Relaxed structures: P4/nmm ZrSiS(001) on Pnma GeS(001)

3 cells of ZrSiS(001) on 1 of GeS(001), with [100] along [010]; the film is strained by +1.6% and −1.1% in the plane and +0.0% along its normal. The learned potential PET-MAD placed the film on the substrate, for up to three pairs of terminations. DFT then relaxed up to 6 Å on each side of the interface, with the rest of the substrate held and the rest of the film rigid, and the same atoms of each slab alone.

The interface (20 Ge, 32 S, 12 Si and 12 Zr atoms), relaxed in r2SCAN+rVV10:
76
Lattice="3.6021 0 0 0 10.5188 0 0 0 51.84" pbc="T T F"
Ge 2.708 0.469 6.625
S 0.908 1.477 7.895
S 2.705 8.924 7.909
Ge 0.899 3.919 8.384
Ge 0.903 9.251 9.504
S 2.7 3.632 9.962
S 0.902 6.888 10.087
Ge 2.708 1.262 10.692
Ge 2.705 6.58 11.68
S 0.909 1.608 12.278
S 2.702 8.924 12.387
Ge 0.9 3.96 12.936
Ge 0.9 9.219 13.982
S 2.702 3.664 14.531
S 0.9 6.854 14.592
Ge 2.702 1.299 15.14
Ge 2.702 6.559 16.187
S 0.9 1.595 16.735
S 2.702 8.924 16.796
Ge 0.9 3.96 17.345
Ge 0.9 9.219 18.391
S 2.702 3.664 18.94
S 0.9 6.854 19.001
Ge 2.702 1.299 19.55
Ge 2.702 6.559 20.596
S 0.9 1.595 21.145
S 2.702 8.924 21.206
Ge 0.9 3.96 21.754
Ge 0.9 9.219 22.801
S 2.701 3.669 23.353
S 0.9 6.86 23.404
Ge 2.701 1.334 24.102
Ge 2.701 6.52 24.977
S 0.9 1.646 25.709
S 2.7 8.935 25.656
Ge 0.899 4.023 26.246
Ge 0.898 9.187 27.254
S 0.898 6.719 27.545
S 2.699 3.731 27.883
Ge 2.699 5.886 28.878
S 0.895 0.968 30.869
S 0.896 4.44 30.914
S 0.895 8.028 30.889
Zr 2.696 2.706 31.848
Zr 2.696 6.239 31.812
Zr 2.696 9.749 31.855
Si 2.696 0.974 34.019
Si 0.895 2.728 34.004
Si 2.696 4.481 34.009
Si 0.895 6.236 33.996
Si 2.696 7.989 34.013
Si 0.895 9.741 34.008
Zr 0.895 0.976 36.187
Zr 0.895 4.482 36.187
Zr 0.895 7.988 36.187
S 2.696 2.729 37.07
S 2.696 6.235 37.07
S 2.696 9.741 37.07
S 0.895 0.976 39.053
S 0.895 4.482 39.053
S 0.895 7.988 39.053
Zr 2.696 2.729 39.936
Zr 2.696 6.235 39.936
Zr 2.696 9.741 39.936
Si 2.696 0.975 42.099
Si 0.893 2.729 42.089
Si 2.696 4.482 42.099
Si 0.893 6.236 42.089
Si 2.696 7.988 42.099
Si 0.893 9.742 42.089
Zr 0.897 0.978 44.253
Zr 0.897 4.484 44.253
Zr 0.897 7.99 44.253
S 2.697 2.731 45.202
S 2.697 6.238 45.202
S 2.697 9.744 45.202

The strained slab of P4/nmm ZrSiS(001) alone (12 S, 12 Si and 12 Zr atoms), relaxed in r2SCAN+rVV10:
36
Lattice="3.6021 0 0 0 10.5188 0 0 0 28" pbc="T T F"
S 0.894 0.985 6.855
S 0.894 4.491 6.855
S 0.894 7.998 6.854
Zr 2.696 2.739 7.806
Zr 2.696 6.245 7.806
Zr 2.696 9.751 7.806
Si 2.694 0.985 9.973
Si 0.892 2.737 9.964
Si 2.694 4.492 9.973
Si 0.892 6.242 9.964
Si 2.694 7.998 9.974
Si 0.892 9.749 9.964
Zr 0.894 0.984 12.131
Zr 0.894 4.49 12.131
Zr 0.894 7.996 12.131
S 2.695 2.737 13.013
S 2.695 6.243 13.013
S 2.695 9.749 13.013
S 0.894 0.984 14.997
S 0.894 4.49 14.997
S 0.894 7.996 14.997
Zr 2.695 2.737 15.88
Zr 2.695 6.243 15.88
Zr 2.695 9.749 15.88
Si 2.695 0.984 18.043
Si 0.892 2.738 18.033
Si 2.695 4.49 18.043
Si 0.892 6.244 18.033
Si 2.695 7.996 18.043
Si 0.892 9.75 18.033
Zr 0.896 0.986 20.197
Zr 0.896 4.492 20.197
Zr 0.896 7.999 20.197
S 2.697 2.74 21.146
S 2.697 6.246 21.146
S 2.697 9.752 21.146
